Relaxed structures from a DFT study of an O vacancy near the interface of amorphous HfO2 on amorphous InGaZnO4

They can include metastable forms and reference structures, such as a clean host or a free molecule. Learned potentials proposed many of the starting structures, and made any amorphous part.

A reaction's end (Ga20H2Hf40In20O159Zn20), relaxed in r2SCAN:
261
Lattice="11 0 0 0 11 0 0 0 26.3517" pbc="T T T"
O 6.059 8.381 0.091
In 1.717 9.312 0.258
O 5.144 0.09 0.412
O 4.359 5.696 0.419
O 3.451 8.27 0.633
Ga 0.784 4.323 0.738
In 9.61 2.013 0.896
Zn 5.187 2.01 0.985
O 10.319 5.574 0.976
O 0.204 7.954 1.131
H 8.598 3.37 1.186
O 7.614 9.808 1.488
O 7.208 5.426 1.639
Zn 6.976 7.503 1.603
In 4.842 9.585 1.804
O 0.715 10.312 1.824
In 1.827 1.076 1.93
In 9.671 9.556 1.911
Zn 7.272 0.636 2.034
O 0.588 2.861 2.018
O 1.833 5.374 1.959
O 3.593 2.194 2.164
In 3.651 6.62 2.195
O 8.764 7.476 2.344
O 6.485 2.389 2.445
Ga 8.975 5.523 2.387
Ga 0.689 6.797 2.501
O 9.246 0.763 2.663
Zn 6.15 4.25 2.79
O 5.369 7.779 2.78
O 3.198 10.48 2.784
Zn 2.932 3.832 2.878
O 2.04 7.882 3.076
O 9.072 3.973 3.426
O 4.501 4.924 3.422
O 5.833 10.877 3.378
Ga 1.626 9.646 3.583
Zn 4.22 0.976 3.691
O 10.549 6.084 3.741
Zn 7.964 2.479 3.912
In 0.089 3.932 3.955
O 10.363 9.314 3.954
O 1.237 0.585 4.077
In 10.191 0.416 4.613
O 2.035 4.07 4.585
O 7.616 6.12 4.574
In 9.145 7.656 4.572
In 5.795 7.302 4.787
Ga 6.832 10.469 4.834
O 3.684 6.865 4.937
O 7.322 8.758 4.998
O 6.62 3.327 5.112
O 8.146 0.801 5.224
O 10.493 2.498 5.319
O 3.703 1.706 5.395
O 2.069 9.443 5.446
In 3.704 4.854 5.547
Ga 7.244 4.868 5.868
In 1.987 0.638 6.105
Zn 5.346 2.199 6.14
Ga 3.005 8.028 6.137
O 5.968 0.134 6.339
O 5.628 5.67 6.337
O 9.916 7.551 6.534
O 10.956 10.741 6.512
O 4.769 8.501 6.714
Zn 0.404 8.81 6.789
Ga 10.679 3.04 7.04
Ga 7.717 1.024 7.101
O 8.332 4.912 7.376
O 1.843 7.442 7.421
O 0.085 4.777 7.462
Ga 4.873 10.175 7.475
O 3.305 4.49 7.577
Ga 9.76 6.104 7.605
O 1.006 1.882 7.721
O 6.435 2.264 7.75
O 3.135 10.738 7.723
O 9.179 2.192 7.796
Zn 5.548 6.994 7.752
Zn 1.767 5.612 8.091
O 8.439 10.619 8.06
In 10.386 0.389 8.458
O 7.199 7.28 8.7
In 7.789 3.497 8.924
O 0.601 9.551 8.859
O 5.739 10.416 9.059
Zn 2.054 2.246 9.234
Ga 4.207 4.531 9.266
O 4.507 6.443 9.272
O 10.258 6.682 9.347
In 7.56 9.204 9.257
Ga 2.384 10.001 9.271
Zn 5.513 1.397 9.467
O 3.947 2.677 9.592
O 6.101 4.486 10.021
O 3.647 8.896 10.003
O 2.408 5.38 10.124
Ga 10.898 8.34 10.081
O 2.196 0.446 10.348
O 7.189 1.975 10.292
O 10.097 0.929 10.431
Ga 3.152 7.135 10.546
O 9.027 3.974 10.588
In 6.333 6.599 10.561
O 9.271 9.046 10.604
Ga 9.638 5.694 10.791
O 1.342 2.735 11.001
O 1.394 7.895 11.079
O 6.494 8.776 11.099
Ga 4.92 9.841 11.102
O 5.098 0.664 11.342
In 8.306 0.646 11.368
Zn 0.657 0.602 11.574
In 3.423 1.825 11.621
O 8.184 6.431 11.627
Zn 6.775 3.338 11.71
Ga 1.715 4.402 11.655
O 0.008 5.208 11.914
O 4.548 6.742 11.89
O 3.498 3.904 12.174
In 9.882 3.216 12.433
In 8.573 8.44 12.548
O 0.283 9.941 12.572
O 4.218 9.402 12.775
O 7.94 2.161 12.899
Ga 4.473 5.221 12.89
Ga 1.056 8.316 12.963
O 8.09 10.497 13.037
O 6.196 4.522 13.148
O 10.776 1.541 13.212
O 2.663 0.997 13.361
O 2.011 6.679 13.446
O 10.386 7.475 13.357
Zn 5.508 8.231 13.464
O 1.171 3.907 13.601
Zn 7.768 5.785 13.707
O 7.209 7.614 13.841
O 9.387 4.587 13.981
Zn 10.257 10.704 13.951
Hf 0.219 5.715 14.126
Zn 3.289 10.295 14.164
Hf 1.426 2.109 14.463
Hf 7.431 0.965 14.625
O 4.26 5.504 14.72
O 1.846 8.842 14.741
O 5.661 2.25 15.052
Hf 2.985 7.115 15.263
O 4.7 8.205 15.303
Hf 5.676 4.226 15.39
O 8.973 10.875 15.404
O 0.672 0.303 15.531
O 8.435 2.348 15.73
O 7.343 5.201 15.674
O 6.091 10.825 15.712
O 2.879 2.611 15.842
O 1.642 5.639 15.828
O 0.095 2.784 15.93
O 10.194 6.013 15.908
O 3.365 10.709 16.07
Hf 9.189 4.262 16.185
Hf 4.52 1.26 16.504
Hf 10.01 1.15 16.584
Hf 1.3 9.714 16.703
Hf 5.819 9.038 16.754
O 7.508 8.076 16.899
O 2.397 7.834 17.131
O 10.799 8.252 17.125
O 5.379 4.255 17.325
Hf 0.598 6.401 17.442
Hf 1.756 3.34 17.467
O 10.877 4.329 17.641
O 10.452 10.59 17.842
O 5.08 7.387 17.889
O 5.835 1.448 18.025
O 8.299 4.609 17.951
Hf 6.726 6.09 18.132
Hf 9.028 8.754 18.115
O 9.328 1.986 18.311
O 3.461 2.267 18.255
O 2.234 10.235 18.344
O 2.11 5.129 18.544
O 5.093 9.897 18.524
O 1.021 1.943 18.626
O 7.95 10.402 18.574
Hf 3.535 8.472 18.997
Hf 5.202 3.199 19.142
O 8.105 7.17 19.157
Hf 9.804 3.803 19.295
O 10.582 6.095 19.31
Hf 9.621 0.434 19.638
Hf 2.552 0.822 19.649
Hf 6.284 0.231 19.74
O 5.823 5.276 19.685
O 1.652 7.744 19.669
O 9.96 8.853 19.975
O 6.834 2.481 20.134
O 4.543 1.252 20.356
Hf 1.387 5.741 20.37
O 8.609 4.787 20.539
O 0.46 0.16 20.603
O 4.251 7.571 20.646
O 2.972 9.901 20.601
O 0.43 3.996 20.677
O 9.614 2.233 20.798
O 4.142 3.811 20.779
O 8.083 0.158 20.935
Hf 9.26 6.716 20.874
Hf 0.78 9.1 21.019
O 2.256 1.966 21.347
O 5.96 9.902 21.438
Hf 4.681 5.69 21.584
Hf 7.56 3.475 21.712
O 0.173 6.998 21.741
Hf 0.369 2.202 21.824
O 7.863 7.803 21.821
O 2.554 5.911 21.98
Hf 4.166 9.198 22.234
Hf 4.092 2.315 22.304
O 6.53 5.139 22.272
Hf 7.872 9.744 22.383
O 2.062 8.678 22.591
O 10.067 9.51 22.555
O 3.97 0.202 22.818
O 6.129 2.358 22.801
O 9.001 5.672 22.824
O 5.1 7.334 23.068
O 4.16 4.263 23.218
O 0.562 0.818 23.431
O 8.634 2.902 23.367
O 0.405 3.416 23.429
Hf 1.539 6.954 23.445
Hf 7.241 6.684 23.523
O 8.493 0.046 23.996
O 7.249 8.701 24.1
O 3.227 2.111 24.28
Hf 9.754 4.454 24.257
Hf 10.387 10.379 24.348
O 6.078 0.239 24.479
O 3.958 9.223 24.469
Hf 7.166 1.933 24.555
O 0.116 6.025 24.622
O 2.966 6.302 24.676
Hf 4.064 0.198 24.845
O 5.92 5.806 24.893
O 0.606 8.613 24.895
Hf 1.172 2.077 24.972
Hf 3.982 4.334 25.189
O 8.509 6.263 25.248
Hf 4.594 7.388 25.31
H 8.093 3.759 25.391
O 5.589 3.007 25.68
O 10.685 3.385 25.811
Hf 7.267 9.994 25.756
O 10.77 0.804 25.898
Hf 10.147 7.256 25.904
O 9.284 9.207 25.886
O 2.211 3.672 26.025
O 2.336 0.379 26.073
Zn 7.079 4.859 26.157
O 7.803 1.047 26.321

A reaction's end (Ga20H2Hf40In20O159Zn20), relaxed in r2SCAN:
261
Lattice="11 0 0 0 11 0 0 0 26.3517" pbc="T T T"
O 6.053 8.389 0.101
Zn 6.28 5.017 0.205
In 1.721 9.266 0.248
H 7.808 3.518 0.324
O 5.118 0.096 0.389
O 4.363 5.578 0.412
O 3.453 8.21 0.612
Ga 0.731 4.325 0.695
O 10.301 5.577 0.907
Zn 5.201 2.008 0.996
In 9.653 2.004 1.002
O 0.243 7.894 1.088
O 7.616 9.868 1.468
Zn 6.976 7.57 1.677
O 7.137 5.469 1.813
In 4.825 9.58 1.791
O 0.716 10.263 1.807
In 1.852 1.01 1.941
O 0.624 2.766 1.872
O 1.809 5.312 1.937
In 9.677 9.544 1.903
Zn 7.274 0.657 2.138
O 3.606 2.152 2.141
In 3.639 6.575 2.223
O 6.608 2.459 2.252
Ga 8.958 5.519 2.319
O 8.8 7.505 2.264
Ga 0.664 6.735 2.479
O 9.27 0.742 2.669
O 9.207 3.645 2.693
O 5.335 7.776 2.783
O 3.175 10.429 2.791
Zn 2.975 3.779 2.897
Zn 6.224 4.147 3.089
O 2.003 7.81 3.087
O 4.499 4.9 3.425
O 5.825 10.875 3.369
O 10.445 5.945 3.643
Ga 1.594 9.584 3.599
Zn 4.197 0.927 3.711
In 0.103 3.837 3.798
O 10.402 9.255 3.934
Zn 8.27 2.492 4.044
O 1.208 0.604 4.076
O 7.699 6.014 4.523
O 1.99 3.984 4.554
In 9.147 7.619 4.575
In 10.195 0.325 4.656
In 5.775 7.228 4.781
Ga 6.809 10.416 4.843
O 7.308 8.693 4.919
O 6.753 3.329 4.995
O 3.651 6.8 4.958
O 8.156 0.712 5.225
O 10.165 2.631 5.202
O 3.714 1.734 5.369
O 2.084 9.43 5.432
In 3.659 4.778 5.576
Ga 7.28 4.856 5.906
In 2.019 0.627 6.109
Zn 5.376 2.207 6.101
Ga 3.001 8.002 6.145
O 5.956 0.111 6.331
O 5.656 5.642 6.32
O 9.923 7.551 6.522
O 10.98 10.741 6.532
O 4.777 8.473 6.697
Zn 0.407 8.808 6.843
Ga 10.621 3.075 6.963
Ga 7.718 0.99 7.107
O 0.083 4.792 7.418
O 8.347 4.907 7.405
O 1.841 7.461 7.451
Ga 4.875 10.142 7.481
O 0.984 1.94 7.629
O 3.277 4.495 7.611
Ga 9.767 6.115 7.616
O 6.45 2.276 7.7
O 3.138 10.722 7.722
O 9.179 2.183 7.779
Zn 5.565 6.977 7.752
Zn 1.747 5.621 8.108
O 8.464 10.6 8.06
In 10.389 0.425 8.485
O 7.216 7.274 8.707
In 7.786 3.49 8.935
O 0.586 9.561 8.877
O 5.749 10.412 9.057
Zn 2.02 2.284 9.183
Ga 4.2 4.53 9.287
O 4.518 6.447 9.279
In 7.577 9.2 9.277
Ga 2.377 10.001 9.272
Zn 5.495 1.391 9.441
O 10.279 6.682 9.356
O 3.93 2.663 9.573
O 3.65 8.903 10.005
O 6.085 4.477 10.053
O 2.411 5.395 10.142
Ga 10.904 8.34 10.101
O 2.162 0.465 10.319
O 7.163 1.975 10.284
O 10.055 0.962 10.467
O 9.034 3.974 10.585
In 6.343 6.592 10.562
Ga 3.161 7.144 10.551
O 9.281 9.041 10.643
Ga 9.645 5.694 10.794
O 1.328 2.744 10.981
O 1.406 7.909 11.099
O 6.498 8.775 11.125
Ga 4.924 9.843 11.098
O 5.099 0.663 11.339
In 8.236 0.6 11.359
Zn 0.633 0.609 11.564
In 3.407 1.813 11.585
Ga 1.718 4.4 11.65
O 8.191 6.42 11.647
Zn 6.732 3.313 11.715
O 0.009 5.207 11.929
O 4.558 6.744 11.909
O 3.512 3.893 12.152
In 9.856 3.188 12.402
In 8.574 8.431 12.572
O 0.319 9.973 12.609
O 4.21 9.398 12.77
O 7.917 2.145 12.909
Ga 4.473 5.207 12.883
Ga 1.064 8.334 12.97
O 8.149 10.501 13.097
O 10.786 1.565 13.246
O 6.197 4.511 13.173
O 2.688 1.014 13.366
O 10.401 7.484 13.373
Zn 5.5 8.199 13.422
O 2.015 6.695 13.468
O 1.222 3.928 13.605
Zn 7.778 5.779 13.68
O 7.203 7.605 13.857
Zn 10.224 10.726 13.94
O 9.399 4.573 13.987
Hf 0.227 5.713 14.11
Zn 3.301 10.307 14.153
Hf 1.442 2.128 14.446
Hf 7.467 0.985 14.652
O 4.255 5.497 14.719
O 1.859 8.853 14.762
O 5.695 2.268 15.079
Hf 2.993 7.107 15.262
O 4.704 8.199 15.287
Hf 5.692 4.246 15.379
O 9.008 10.905 15.462
O 0.698 0.33 15.572
O 7.353 5.231 15.685
O 6.113 10.848 15.722
O 8.475 2.369 15.769
O 2.906 2.616 15.842
O 0.138 2.815 15.943
O 1.657 5.625 15.851
O 10.211 6.036 15.904
O 3.41 10.702 16.072
Hf 9.197 4.292 16.176
Hf 4.535 1.277 16.501
Hf 10.056 1.183 16.622
Hf 5.801 9.062 16.72
Hf 1.313 9.72 16.679
O 7.502 8.12 16.892
O 2.402 7.836 17.137
O 10.803 8.279 17.124
O 5.401 4.304 17.33
Hf 1.766 3.369 17.44
Hf 0.601 6.419 17.431
O 10.872 4.348 17.656
O 5.077 7.415 17.881
O 10.431 10.612 17.891
O 5.853 1.478 18.034
O 8.304 4.638 17.953
Hf 6.728 6.123 18.102
Hf 9.029 8.797 18.092
O 3.481 2.297 18.252
O 2.235 10.247 18.335
O 9.346 2.014 18.378
O 2.115 5.149 18.549
O 5.091 9.924 18.519
O 1.043 1.945 18.588
O 7.946 10.432 18.607
Hf 3.534 8.494 18.968
Hf 5.225 3.24 19.126
O 8.115 7.204 19.132
Hf 9.779 3.852 19.305
O 10.591 6.107 19.32
Hf 2.561 0.851 19.607
Hf 6.273 0.248 19.731
Hf 9.583 0.457 19.668
O 5.822 5.336 19.679
O 1.655 7.762 19.669
O 9.96 8.852 19.975
O 6.841 2.537 20.152
O 4.548 1.268 20.355
Hf 1.395 5.75 20.358
O 8.573 4.83 20.531
O 0.429 0.209 20.617
O 4.254 7.607 20.629
O 2.959 9.929 20.588
O 0.434 4 20.679
O 4.149 3.836 20.752
Hf 9.265 6.771 20.84
O 9.544 2.302 20.924
O 8.057 0.18 20.969
Hf 0.788 9.126 20.991
O 2.269 1.976 21.323
O 5.95 9.914 21.443
Hf 4.709 5.723 21.54
Hf 7.595 3.482 21.741
O 0.196 7.037 21.745
Hf 0.385 2.2 21.802
O 7.849 7.809 21.827
O 2.576 5.945 21.963
Hf 4.164 9.215 22.198
Hf 4.104 2.315 22.262
O 6.544 5.147 22.278
Hf 7.853 9.747 22.397
O 10.036 9.529 22.544
O 2.056 8.734 22.583
O 3.954 0.225 22.819
O 6.132 2.329 22.768
O 9.074 5.702 22.75
O 5.08 7.355 23.045
O 4.158 4.267 23.162
O 0.547 0.823 23.427
O 0.407 3.401 23.435
Hf 1.566 7.004 23.409
Hf 7.296 6.65 23.527
O 8.451 3.131 23.667
O 8.466 0.029 24.025
O 7.26 8.667 24.133
Hf 9.868 4.559 24.189
O 3.243 2.153 24.308
Hf 10.37 10.366 24.345
O 3.94 9.226 24.449
O 6.061 0.221 24.49
Hf 7.054 1.937 24.598
O 0.201 6.057 24.636
O 2.982 6.285 24.668
Hf 4.028 0.199 24.839
O 5.941 5.881 24.881
O 0.589 8.626 24.871
Hf 1.108 2.022 24.995
Hf 3.837 4.303 25.083
O 8.59 6.103 25.181
Hf 4.601 7.423 25.244
O 5.602 3.101 25.669
O 10.486 3.342 25.845
Hf 7.269 9.992 25.765
O 10.751 0.763 25.898
O 2.061 3.718 25.895
Hf 10.132 7.258 25.891
O 9.27 9.186 25.886
O 2.307 0.362 26.035
O 7.869 1.198 26.34
H 8.239 4.021 26.318

A reaction's end (Ga20H2Hf40In20O159Zn20), relaxed in r2SCAN:
261
Lattice="11 0 0 0 11 0 0 0 26.3517" pbc="T T T"
O 7.932 1.166 0.035
O 6.048 8.428 0.132
In 1.72 9.32 0.233
O 5.207 0.121 0.463
O 4.331 5.717 0.457
Ga 0.816 4.33 0.702
O 3.437 8.285 0.667
O 10.358 5.587 0.901
Zn 5.238 2.044 1
In 9.68 2.03 0.971
O 0.219 7.938 1.124
O 7.668 9.841 1.477
O 7.201 5.398 1.617
Zn 6.954 7.45 1.564
In 4.872 9.573 1.799
In 1.913 1.025 1.892
O 0.698 2.788 1.946
In 9.697 9.516 1.873
O 0.744 10.284 1.861
Zn 7.273 0.628 2.043
O 1.812 5.328 2.003
O 3.657 2.172 2.188
In 3.622 6.615 2.21
Ga 8.986 5.503 2.264
O 8.754 7.453 2.303
O 6.596 2.423 2.388
Ga 0.654 6.758 2.49
O 9.253 0.839 2.698
O 9.225 3.661 2.683
Zn 6.186 4.234 2.847
O 5.362 7.744 2.782
O 3.225 10.449 2.822
Zn 2.969 3.798 2.888
O 1.991 7.822 3.131
O 5.867 10.854 3.387
O 4.523 4.895 3.47
Ga 1.642 9.62 3.578
Zn 4.258 0.945 3.707
O 10.454 5.938 3.656
In 0.108 3.836 3.792
Zn 8.136 2.451 3.867
O 10.319 9.277 3.936
O 1.236 0.609 4.094
O 7.66 5.968 4.5
In 9.113 7.598 4.532
In 10.202 0.365 4.616
O 2.002 3.985 4.574
In 5.778 7.179 4.752
Ga 6.842 10.378 4.846
O 3.661 6.81 4.959
O 7.284 8.644 4.995
O 6.781 3.252 5.063
O 8.176 0.67 5.243
O 10.222 2.624 5.208
O 3.747 1.735 5.384
O 2.08 9.434 5.434
In 3.652 4.795 5.56
Ga 7.269 4.808 5.883
In 2.031 0.625 6.093
Zn 5.431 2.155 6.081
Ga 2.999 8.007 6.138
O 5.968 0.084 6.326
O 5.648 5.607 6.316
O 9.915 7.52 6.482
O 10.975 10.74 6.509
O 4.758 8.462 6.718
Zn 0.388 8.799 6.786
Ga 10.64 3.058 6.952
Ga 7.739 0.976 7.094
O 0.078 4.773 7.435
O 8.341 4.896 7.387
O 1.817 7.438 7.411
Ga 4.878 10.135 7.477
O 1.006 1.927 7.615
O 3.281 4.494 7.582
Ga 9.762 6.102 7.597
O 6.464 2.238 7.718
Zn 5.567 6.959 7.733
O 3.143 10.724 7.711
O 9.195 2.17 7.77
Zn 1.744 5.615 8.106
O 8.465 10.592 8.072
In 10.402 0.399 8.454
O 7.207 7.267 8.692
O 0.594 9.544 8.845
In 7.801 3.469 8.927
O 5.754 10.409 9.044
Zn 2.03 2.276 9.172
Ga 4.204 4.531 9.268
O 4.511 6.439 9.257
O 10.262 6.685 9.333
In 7.563 9.191 9.267
Ga 2.377 10 9.263
Zn 5.505 1.387 9.445
O 3.938 2.674 9.556
O 6.102 4.476 10.004
O 3.646 8.904 9.998
O 2.397 5.396 10.108
Ga 10.898 8.343 10.084
O 2.155 0.47 10.293
O 7.179 1.962 10.288
O 10.092 0.938 10.421
Ga 3.154 7.141 10.54
O 9.038 3.971 10.575
In 6.331 6.592 10.561
O 9.274 9.042 10.612
Ga 9.637 5.696 10.781
O 1.344 2.757 10.953
O 1.399 7.911 11.075
O 6.486 8.771 11.093
Ga 4.918 9.838 11.11
O 5.062 0.666 11.308
In 8.311 0.646 11.374
Zn 0.651 0.62 11.57
In 3.395 1.836 11.583
Ga 1.709 4.412 11.642
O 8.187 6.434 11.62
Zn 6.752 3.328 11.707
O 0.009 5.222 11.907
O 4.541 6.747 11.873
O 3.501 3.921 12.135
In 9.871 3.227 12.44
In 8.586 8.448 12.563
O 0.282 9.956 12.565
O 4.227 9.417 12.79
O 7.939 2.17 12.893
Ga 4.461 5.234 12.888
Ga 1.066 8.338 12.967
O 8.065 10.5 13.039
O 6.183 4.527 13.13
O 10.793 1.563 13.204
O 2.658 1.015 13.34
O 2.019 6.707 13.447
O 10.398 7.491 13.358
Zn 5.522 8.259 13.492
O 1.192 3.924 13.589
Zn 7.759 5.781 13.693
O 7.215 7.615 13.838
O 9.396 4.603 13.974
Zn 10.3 10.726 13.972
Hf 0.23 5.729 14.123
Zn 3.301 10.329 14.179
Hf 1.448 2.134 14.474
Hf 7.438 0.975 14.636
O 4.261 5.532 14.713
O 1.854 8.874 14.744
O 5.668 2.263 15.072
Hf 2.99 7.149 15.27
O 4.708 8.238 15.32
Hf 5.666 4.241 15.397
O 8.994 10.895 15.398
O 0.688 0.325 15.532
O 7.342 5.205 15.648
O 8.448 2.363 15.729
O 6.118 10.852 15.748
O 1.646 5.668 15.823
O 2.895 2.635 15.855
O 0.109 2.802 15.931
O 10.197 6.027 15.9
O 3.391 10.749 16.081
Hf 9.186 4.282 16.183
Hf 10.019 1.172 16.593
Hf 4.543 1.292 16.554
Hf 1.298 9.739 16.727
Hf 5.824 9.069 16.784
O 7.501 8.078 16.92
O 2.391 7.866 17.137
O 10.795 8.271 17.126
O 5.387 4.261 17.325
Hf 0.589 6.418 17.436
Hf 1.766 3.358 17.486
O 10.87 4.341 17.651
O 10.47 10.61 17.839
O 8.289 4.635 17.935
O 5.066 7.431 17.899
O 5.875 1.487 18.078
Hf 6.724 6.128 18.133
Hf 9.03 8.774 18.135
O 9.318 1.983 18.318
O 3.477 2.285 18.281
O 2.246 10.273 18.358
O 2.1 5.155 18.546
O 1.025 1.97 18.642
O 5.101 9.939 18.552
O 7.952 10.418 18.583
Hf 3.525 8.518 19.008
Hf 5.241 3.238 19.185
O 8.09 7.202 19.188
Hf 9.785 3.789 19.297
O 10.573 6.14 19.299
O 5.765 5.334 19.65
Hf 9.644 0.432 19.666
Hf 2.547 0.858 19.693
O 1.653 7.777 19.688
Hf 6.302 0.257 19.779
O 9.964 8.924 19.975
O 6.854 2.581 20.24
O 4.56 1.284 20.396
Hf 1.366 5.768 20.365
O 8.578 4.789 20.497
O 0.487 0.18 20.615
O 2.975 9.94 20.628
O 0.399 4.037 20.702
O 4.244 7.62 20.654
O 9.642 2.234 20.797
O 4.129 3.84 20.786
Hf 9.251 6.686 20.875
O 8.101 0.151 20.96
Hf 0.777 9.127 21.045
O 2.25 2.004 21.398
O 5.98 9.906 21.472
Hf 4.65 5.738 21.552
O 0.151 7.015 21.741
Hf 0.351 2.263 21.889
Hf 7.62 3.555 21.855
O 7.92 7.786 21.895
O 2.53 5.917 21.979
O 6.499 5.243 22.167
Hf 4.119 2.354 22.315
Hf 4.169 9.222 22.252
Hf 7.891 9.731 22.415
O 2.069 8.671 22.611
O 10.108 9.523 22.558
O 4.018 0.24 22.846
O 8.998 5.559 22.769
O 6.164 2.421 22.851
O 5.061 7.36 23.076
O 4.17 4.304 23.221
O 0.598 0.817 23.45
O 8.835 2.703 23.397
Hf 1.511 6.938 23.438
O 0.422 3.425 23.521
Hf 7.216 6.617 23.537
H 7.456 4.28 24.119
O 7.199 8.688 24.137
O 8.509 10.953 24.057
O 3.273 2.145 24.328
Hf 9.577 4.435 24.348
Hf 10.416 10.379 24.359
O 3.985 9.281 24.497
O 6.138 0.387 24.575
Hf 7.216 2.119 24.623
O 0.065 5.997 24.59
O 2.947 6.337 24.703
Hf 4.125 0.256 24.863
O 5.851 5.87 24.928
O 0.618 8.595 24.893
Hf 1.174 2.082 24.975
Hf 3.966 4.396 25.18
O 8.502 6.248 25.256
Hf 4.577 7.447 25.314
Hf 7.301 10.035 25.745
O 5.629 3.132 25.752
O 10.841 0.761 25.928
O 10.64 3.324 25.91
H 8.285 3.615 25.866
Hf 10.16 7.25 25.874
O 9.309 9.195 25.904
O 2.205 3.712 25.994
O 2.404 0.37 26.12
Zn 6.979 4.8 26.135
